Relaxed structures: amorphous Zn50Ge28W17Al5 oxide

A learned potential made each cell by melting and quenching, and DFT then relaxed it at 0 K.

A cell of the glass, with its volume free (Al2Ge11O62W6Zn19), relaxed in r2SCAN+rVV10:
100
Lattice="11.034 0 0 0 11.034 0 0 0 11.034" pbc="T T T"
O 3.978 4.561 0.347
O 4.234 9.899 0.343
Al 5.086 0.429 0.536
O 1.229 1.479 0.519
O 0.777 8.52 0.663
Zn 0.833 10.644 0.836
O 6.73 10.998 1.009
O 6.57 5.123 1.126
Ge 0.616 2.98 1.217
Ge 7.125 9.334 1.326
O 4.989 1.831 1.52
O 0.4 5.842 1.524
O 3.171 7.083 1.497
Ge 1.474 7.232 1.652
Zn 3.815 3.26 1.793
O 10.157 3.332 2.047
Zn 4.017 8.715 2.048
O 1.947 3.331 2.307
O 5.983 8.543 2.398
O 8.52 9.239 2.459
O 11.027 10.844 2.538
Zn 6.566 1.581 2.748
Ge 7.259 5.053 2.766
O 8.593 6.175 2.903
O 2.908 10.052 2.926
Zn 10.338 5.235 2.98
O 7.388 3.412 3.29
O 1.044 7.756 3.288
Ge 9.458 10.544 3.25
O 8.464 0.943 3.431
O 4.119 4.247 3.532
Zn 7.414 7.787 3.644
Zn 9.253 2.677 3.69
Zn 1.169 9.818 3.808
O 6.258 6.061 3.872
Zn 2.25 4.026 4.002
Zn 3.921 0.035 4.104
O 5.532 0.941 4.227
Ge 4.7 5.549 4.531
O 3.695 6.984 4.46
O 10.197 4.121 4.621
Ge 1.969 7.207 4.726
O 10.068 9.832 4.722
O 1.279 5.585 4.851
O 2.355 0.842 5.236
O 1.647 8.748 5.439
O 7.335 8.812 5.382
O 4.566 9.494 5.526
O 1.932 3.363 5.829
Zn 6.279 1.301 5.859
Ge 0.3 4.269 5.967
O 4.962 4.866 6.109
Zn 8.946 9.705 6.2
O 7.959 2.218 6.533
O 10.821 2.365 6.529
W 5.916 9.166 6.544
W 1.388 1.409 6.627
Zn 6.662 3.904 6.672
Zn 3.669 3.567 6.898
O 5.685 7.307 6.958
O 5.286 2.511 7.097
O 7.822 5.391 7.078
O 6.468 10.789 7.061
Zn 1.782 9.087 7.243
O 0.67 10.891 7.174
O 0.094 5.249 7.349
O 2.716 7.134 7.306
O 9.23 10.847 7.638
Ge 6.967 6.653 7.944
O 3.186 10.389 7.935
W 8.86 1.801 8.134
O 2.253 1.95 8.107
O 8.026 8.092 8.144
Zn 9.477 5.324 8.237
O 2.798 4.541 8.364
O 0.226 8.681 8.386
O 5.446 9.118 8.648
O 9.167 3.454 8.692
Zn 5.661 1.833 8.807
W 2.772 6.236 8.821
Ge 10.643 10.417 8.816
O 10.445 1.211 9.145
O 7.526 1.366 9.184
W 4.025 9.856 9.406
O 6.798 6.031 9.553
O 4.418 6.307 9.614
Zn 1.087 2.117 9.696
O 2.904 8.398 9.665
O 4.65 0.64 9.842
O 5.86 3.544 9.788
O 1.285 6.594 9.834
O 9.513 6.56 9.82
Ge 8.709 8.146 9.827
O 1.112 10.37 9.942
Al 1.116 8.512 9.966
O 9.552 9.648 10.101
O 0.553 3.775 10.65
W 5.525 5.031 10.638
Zn 10.853 5.52 10.729
O 7.415 8.243 11.022

A cell of the glass, with its volume free (Al2Ge10O63W7Zn19), relaxed in r2SCAN+rVV10:
101
Lattice="10.9194 0 0 0 10.9194 0 0 0 10.9194" pbc="T T T"
Zn 9.36 7.779 0.135
O 10.673 3.902 0.414
Ge 6.12 7.449 0.426
O 5.042 8.822 0.431
O 6.713 0.839 0.514
O 0.376 7.868 0.625
O 4.889 3.192 0.721
Zn 6.504 4.336 0.716
Zn 1.558 3.544 0.761
O 2.627 6.982 0.865
O 7.635 8.005 1.085
O 9.538 1.279 1.245
O 5.566 5.972 1.151
Zn 5.784 10.346 1.347
O 2.145 1.676 1.406
O 0.388 10.591 1.397
W 2.281 10.731 1.39
W 9.337 4.305 1.648
O 9.378 6.06 1.774
Zn 7.61 1.782 1.852
Ge 1.484 7.703 2.057
O 3.965 0.077 2.151
Zn 3.726 2.605 2.187
O 2.595 4.329 2.19
Zn 3.909 5.84 2.172
O 7.692 3.672 2.306
O 2.1 9.243 2.599
Al 10.131 0.192 2.697
Zn 8.346 7.832 2.837
O 9.095 9.686 3.028
O 10.328 3.66 3.079
O 6.387 9.933 3.165
O 1.015 6.659 3.322
O 4.022 7.44 3.417
O 8.55 1.166 3.504
Zn 1.336 4.573 3.662
O 4.742 2.241 3.801
O 4.952 4.972 3.759
Zn 4.9 0.257 4.003
O 0.249 0.786 3.968
Ge 7.784 10.552 4.078
O 8.702 6.931 4.398
Zn 9.908 2.273 4.544
Zn 10.597 6.809 4.744
W 4.571 3.742 4.918
O 3.688 9.97 4.904
O 2.802 3.758 4.971
W 4.108 8.241 5.006
O 6.51 0.503 5.146
O 0.289 5.025 5.233
O 8.552 9.873 5.605
Zn 1.082 0.664 5.691
O 5.769 8.228 5.7
O 6.384 3.388 5.788
O 0.308 2.49 6.018
Zn 8.431 7.84 5.978
O 3.067 7.38 6.172
O 8.6 1.66 6.326
O 1.519 9.929 6.448
Ge 6.7 1.714 6.479
O 10.452 7.778 6.452
O 4.806 1.595 6.619
O 4.612 4.786 6.644
W 0.32 4.16 6.88
Ge 8.732 0.039 7.022
Ge 0.305 9.074 7.279
Zn 6.143 9.337 7.293
O 1.872 4.793 7.489
O 9.795 4.979 7.498
Zn 3.328 6.001 7.525
Ge 6.034 4.215 7.617
O 7.167 5.529 7.586
O 7.735 8.256 7.693
O 7.089 0.116 7.776
O 2.351 1.303 7.752
Ge 3.982 0.738 7.887
O 10.112 10.382 7.878
O 6.793 2.665 8.114
O 4.424 9.948 8.061
O 0.101 3.101 8.566
Ge 7.63 6.809 8.677
O 0.79 8.415 8.9
Al 1.419 2.094 8.996
O 5.034 4.367 9.163
O 3.211 7.205 9.194
O 4.663 1.397 9.437
O 8.9 1.321 9.516
Zn 9.7 4.448 9.492
Zn 6.896 1.326 9.601
O 6.177 7.205 9.599
O 9.024 6.503 9.653
Zn 4.091 8.977 9.69
O 0.89 5.719 9.755
O 0.722 0.819 9.97
Ge 4.27 3.043 10.018
O 2.515 3.119 9.981
W 1.579 7.243 10.073
O 9.412 9.68 10.524
W 9.98 0.426 10.582
O 2.668 9.999 10.746
O 8.265 4.069 10.856

A cell of the glass, with its volume free (Al2Ge11O62W6Zn19), relaxed in r2SCAN+rVV10:
100
Lattice="10.9095 0 0 0 10.9095 0 0 0 10.9095" pbc="T T T"
W 2.337 6.488 0.019
O 6.486 1.387 0.081
Ge 10.286 10.382 0.135
O 2.376 8.248 0.293
O 3.969 10.47 0.261
O 8.742 3.674 0.54
Zn 7.72 8.675 0.658
O 8.83 6.288 0.949
Zn 4.424 8.614 0.9
Ge 5.461 0.344 1.02
Zn 8.143 1.818 1.076
O 6.337 5.772 1.101
O 6.174 9.669 1.252
O 2.768 5.71 1.62
W 2.213 3.216 1.654
W 7.84 4.807 1.694
O 4.018 3.465 1.77
O 10.218 10.287 1.889
O 1.962 1.506 1.996
O 6.726 3.444 2.166
Zn 4.663 5.899 2.276
O 5.041 1.064 2.537
O 8.221 8.509 2.566
O 1.064 4.098 2.715
Zn 9.481 7.009 2.694
O 4.666 7.839 2.674
O 8.175 0.895 2.869
Zn 0.658 9.392 3.135
Al 5.133 2.896 3.152
O 2.47 9.822 3.199
Ge 8.858 10.108 3.174
O 0.264 7.39 3.312
O 8.503 5.253 3.356
Zn 1.545 5.829 3.396
Zn 3.146 0.699 3.451
Zn 6.326 8.491 3.657
O 5.048 4.736 3.802
Al 3.452 8.492 3.803
O 3.728 2.377 4.237
O 7.353 10.051 4.328
O 6.452 2.507 4.407
O 2.623 7.09 4.376
O 10.122 9.974 4.373
O 4.586 9.559 4.662
W 7.309 0.999 4.789
O 6.44 7.034 4.886
Ge 5.774 5.504 5.239
O 1.469 4.329 5.262
Zn 0.883 7.563 5.295
Zn 3.321 3.755 5.449
Zn 8.71 5.36 5.383
O 8.737 1.329 5.689
O 0.624 1.65 5.827
O 9.77 3.785 5.905
O 10.092 6.625 6.029
Zn 10.507 10.83 6.117
O 6.185 0.45 6.194
O 7.063 4.708 6.167
Ge 4.781 10.301 6.194
O 0.913 9.357 6.276
W 0.471 3.324 6.407
O 4.493 5.023 6.444
O 3.46 0.415 6.709
O 2.24 7.262 7.016
O 7.896 8.349 7.315
O 5.054 8.949 7.256
O 2.577 3.11 7.376
Zn 5.979 4.106 7.693
O 0.67 4.94 7.718
Ge 10.453 6.277 7.709
Zn 3.718 6.372 7.689
Ge 1.465 8.626 7.749
Ge 3.595 1.764 7.839
O 9.965 10.867 8.001
O 5.242 2.324 8.077
W 6.549 8.55 8.338
O 0.038 2.648 8.355
O 5.49 6.828 8.402
O 0.12 7.747 8.581
O 8.192 2.393 8.672
Ge 9.705 1.458 8.762
O 2.625 9.449 8.773
O 9.19 5.835 8.864
Zn 6.605 1.275 9.021
O 6.643 10.216 9.003
Zn 1.637 3.928 9.068
O 2.966 1.304 9.406
O 2.846 5.602 9.382
Zn 8.431 4.171 9.452
O 6.472 4.642 9.535
O 7.035 7.652 10.05
Ge 5.911 6.209 10.124
Ge 2.594 10.631 10.054
Zn 9.821 7.073 10.326
O 9.494 0.999 10.571
O 9.387 8.974 10.57
O 1.029 10.723 10.733
O 1.687 3.468 10.888
O 0.588 6.212 10.89
O 4.462 6.904 10.854

A cell of the glass, with its volume free (Al2Ge10O63W7Zn19), relaxed in r2SCAN+rVV10:
101
Lattice="10.9479 0 0 0 10.9479 0 0 0 10.9479" pbc="T T T"
O 8.355 0.378 0.137
Zn 10.095 1.185 0.124
O 10.613 3.063 0.054
Ge 4.59 6.214 0.119
O 6.541 9.158 0.121
Ge 6.163 3.361 0.251
O 5.583 1.756 0.7
Zn 3.035 3.78 0.749
Zn 9.252 4.388 0.725
O 7.803 3.137 0.778
O 2.508 1.946 0.88
O 5.003 4.494 0.991
O 3.582 10.611 1.076
O 0.263 0.426 1.407
O 0.067 7.403 1.431
O 5.156 7.073 1.608
O 1.772 4.878 1.711
Zn 7.478 1.412 1.829
W 1.974 0.41 1.873
O 7.414 5.333 2.192
Zn 5.119 10.715 2.224
O 10.112 5.068 2.315
O 6.949 10.674 2.536
O 1.621 9.593 2.606
W 6.569 6.785 2.738
Zn 10.674 8.846 2.693
W 0.735 5.808 2.797
O 7.733 8.145 2.824
O 2.198 7.054 3.18
O 8.347 2.303 3.345
O 2.093 1.214 3.49
O 4.032 9.658 3.587
Zn 7.968 4.136 3.735
O 4.99 1.225 3.836
Al 7.797 9.821 3.826
O 9.602 9.909 3.771
O 3.163 3.454 3.861
Ge 2.504 8.613 3.93
O 10.76 2.234 3.953
O 10.762 7.094 4.105
Ge 1.419 2.837 4.333
O 0.949 4.672 4.29
O 5.838 6.532 4.308
O 6.049 3.758 4.444
W 4.649 2.73 4.649
O 8.29 5.652 4.838
W 9.215 1.592 4.92
O 7.932 0.331 5.022
O 6.578 9.071 4.976
Ge 4.903 9.356 5.113
O 1.471 9.256 5.242
O 3.755 7.996 5.296
Ge 9.619 6.62 5.353
Zn 10.321 9.511 5.591
O 8.704 2.919 5.949
Zn 7.004 7.228 5.882
O 8.828 8.067 5.922
O 1.491 2.959 6.079
O 10.327 0.683 6.176
O 4.232 2.478 6.405
O 4.535 10.44 6.428
Zn 1.05 4.802 6.455
Zn 2.579 10.079 6.603
O 10.463 6.031 6.83
Zn 3.768 6.939 6.896
O 2.091 6.213 7.286
O 5.631 7.236 7.307
O 10.822 9.387 7.526
O 4.798 4.723 7.618
O 7.562 5.341 7.648
Zn 0.794 7.744 7.644
Al 0.136 0.155 7.717
O 1.844 0.456 7.695
O 6.39 1.908 7.684
Zn 2.384 2.257 7.661
Zn 7.824 3.219 7.673
Zn 5.801 0.021 7.791
O 2.837 8.646 8.125
Ge 5.083 3.03 8.152
Ge 6.033 5.819 8.321
Zn 9.315 5.648 8.427
O 9.424 3.711 8.528
O 1.266 3.74 8.628
O 7.387 10.144 8.583
O 10.542 1.196 9.061
O 3.762 2.379 9.08
Zn 1.931 5.563 9.139
Ge 10.781 2.968 9.26
O 4.469 10.543 9.388
O 6.213 3.729 9.473
O 0.681 7.052 9.532
W 3.174 9.301 9.777
O 5.958 6.417 9.968
W 7.905 9.781 10.249
O 1.668 9.967 10.348
O 3.267 5.251 10.391
O 9.308 5.913 10.393
O 9.387 8.686 10.39
Zn 4.058 1.172 10.604
Ge 10.398 7.241 10.745
O 3.664 7.824 10.677

A cell of the glass, with its volume free (Al2Ge11O62W6Zn19), relaxed in r2SCAN+rVV10:
100
Lattice="11.0475 0 0 0 11.0475 0 0 0 11.0475" pbc="T T T"
O 5.329 5.724 0.039
Ge 4.016 4.604 0.276
O 0.203 9.824 0.353
Ge 1.947 9.768 0.53
O 7.554 3.432 0.731
O 6.819 7.882 0.925
O 9.676 6.152 1.146
Zn 8.66 8.077 1.428
W 5.786 9.558 1.476
O 7.405 10.341 1.587
Zn 5.514 6.494 1.918
O 3.972 4.734 2.062
O 2.369 9.844 2.19
O 1.003 5.151 2.307
O 4.762 8.219 2.342
O 9.943 1.321 2.542
W 7.619 3.867 2.467
O 5.083 10.842 2.627
O 6.826 5.425 2.783
O 9.438 9.15 2.784
Zn 8.697 10.944 2.848
O 1.85 1.403 2.864
Ge 2.536 5.088 3.05
O 9.274 3.97 3.071
Zn 2.876 8.318 3.306
O 6.769 2.612 3.392
Zn 10.485 5.452 3.405
Zn 3.246 0.088 3.453
W 0.277 1.308 3.687
Zn 6.038 0.905 3.944
O 0.777 8.039 3.934
O 2.996 6.507 3.968
Ge 10.155 8.374 4.181
O 2.563 3.803 4.318
O 9.28 6.828 4.293
O 7.801 0.345 4.58
O 4.292 1.386 4.602
O 0.147 10.842 4.581
O 3.257 9.629 4.792
O 0.167 2.544 4.984
Ge 3.844 2.925 5.224
O 0.244 5.127 5.231
Zn 1.395 6.699 5.189
O 5.149 4.054 5.562
Zn 8.252 1.815 5.745
O 9.678 9.063 5.778
Al 1.257 3.777 5.884
Zn 7.936 10.078 6.015
O 8.272 3.673 6.131
Zn 8.411 7.121 6.118
O 6.936 8.432 6.097
O 4.601 7.284 6.384
Ge 2.61 9.488 6.389
O 2.618 2.678 6.471
Zn 9.841 4.828 6.57
O 2.374 5.249 6.576
O 6.334 2.025 6.654
O 7.012 5.803 6.652
O 1.756 7.956 6.696
Zn 10.768 10.476 6.692
W 6.564 4.133 6.9
O 1.629 10.855 6.904
O 9.068 0.543 7.18
Ge 5.632 8.7 7.254
O 0.193 3.655 7.417
W 3.685 6.119 7.393
O 6.392 10.422 7.428
O 9.687 6.49 7.497
O 3.973 9.531 7.561
Zn 2.434 1.298 7.79
Zn 0.113 7.626 7.751
Ge 5.839 0.948 7.957
O 4.776 4.854 7.968
O 10.884 9.432 8.439
O 4.258 1.229 8.561
O 6.923 3.833 8.607
O 3.031 6.926 8.838
Ge 8.736 0.906 8.905
O 5.613 8.03 8.885
Ge 0.152 3.121 9.078
O 7.022 1.307 9.279
O 1.612 2.226 9.375
O 9.713 2.24 9.383
Zn 3.943 9.211 9.588
O 0.395 6.952 9.771
O 8.142 5.869 9.888
Ge 10.217 9.482 10.032
O 8.937 10.673 10.043
O 10.659 4.489 10.095
Zn 6.547 6.969 10.159
Zn 3.313 1.575 10.345
Zn 6.451 3.052 10.29
Al 2.048 6.731 10.289
W 9.808 6.098 10.432
O 2.714 10.812 10.399
O 9.283 8.073 10.511
O 2.474 5.12 10.747
O 4.528 2.978 10.866
O 5.171 9.97 10.93
O 2.638 8.231 10.972

A cell of the glass, with its volume free (Al2Ge11O62W6Zn19), relaxed in r2SCAN+rVV10:
100
Lattice="11.0166 0 0 0 11.0166 0 0 0 11.0166" pbc="T T T"
Zn 5.307 9.325 0.014
O 10.633 1.102 0.246
Ge 10.712 10.299 0.16
O 3.593 8.003 0.252
O 2.841 2.406 0.411
Zn 2.593 0.302 0.528
Zn 7.707 4.157 0.646
O 6.81 8.381 0.622
O 10.905 3.907 0.706
O 5.75 3.711 0.954
Zn 4.736 5.523 1.234
W 7.783 7.079 1.326
O 9.403 7.78 1.381
O 4.07 10.162 1.426
Zn 1.185 5.208 1.567
O 10.636 10.126 1.881
W 3.441 8.256 2.108
Ge 2.782 2.533 2.19
O 8.015 3.158 2.233
O 6.201 6.252 2.222
O 3.293 6.417 2.286
O 1.879 1.036 2.428
O 6.579 1.016 2.494
Ge 6.197 2.844 2.517
Zn 10.924 8.415 2.644
O 4.434 2.195 2.705
O 2.214 4.075 2.738
O 0.344 6.477 2.667
O 1.939 8.876 2.838
Zn 4.734 0.207 2.89
O 8.391 5.972 2.99
Zn 0.194 0.509 3.142
O 8.042 9.604 3.101
Ge 7.907 0.242 3.44
O 4.684 8.528 3.357
O 9.448 1.129 3.621
Ge 9.994 6.203 3.705
Zn 9.02 3.052 3.87
O 6.133 3.958 3.877
Ge 6.503 5.73 4.061
Zn 3.131 5.184 4.218
O 10.286 4.561 4.335
O 6.753 7.449 4.549
O 10.009 7.785 4.483
O 4.149 0.147 4.713
O 4.792 6.029 4.721
Zn 2.816 9.822 4.75
Zn 8.209 8.606 4.751
O 0.871 10.411 4.818
O 7.148 0.477 5.041
O 3.337 3.433 5.186
Al 5.06 7.793 5.228
O 1.609 5.637 5.552
O 3.317 8.236 5.624
O 7.506 5.346 5.668
Al 5.544 0.177 5.8
O 8.726 2.755 5.829
Ge 0.37 4.426 5.823
O 0.666 2.748 5.877
O 5.787 9.379 5.908
O 9.212 10.037 6.048
O 5.554 2.014 6.259
W 10.991 9.924 6.325
Zn 8.436 0.941 6.399
Ge 8.56 4.308 6.616
Zn 2.098 7.196 6.6
W 4.123 2.995 6.686
O 0.518 8.373 6.937
O 10.148 5.001 6.977
O 5.504 7.264 7.071
Zn 6.185 5.557 7.282
O 0.378 0.126 7.546
Zn 1.102 1.967 7.536
O 4.596 4.485 7.556
O 5.515 10.931 7.626
O 3.012 1.969 7.658
Ge 5.836 8.904 7.672
O 7.541 4.283 8.053
O 8.271 0.91 8.34
O 7.531 9.064 8.264
O 1.943 4.681 8.534
O 2.543 7.411 8.584
Zn 7.265 2.557 8.803
O 0.092 2.765 9.009
O 4.853 8.938 9.137
Ge 5.065 0.508 9.198
O 5.401 2.247 9.254
Ge 7.937 10.437 9.26
W 2.555 5.889 9.601
Zn 2.895 9.124 9.611
O 3.516 0.08 9.808
O 9.344 9.906 10.167
O 6.486 10.928 10.229
O 8.537 2.948 10.342
O 4.064 5.181 10.431
W 10.317 2.724 10.565
Zn 4.379 3.175 10.583
O 1.311 9.974 10.638
O 1.35 6.1 10.87
O 7.92 5.904 11.003
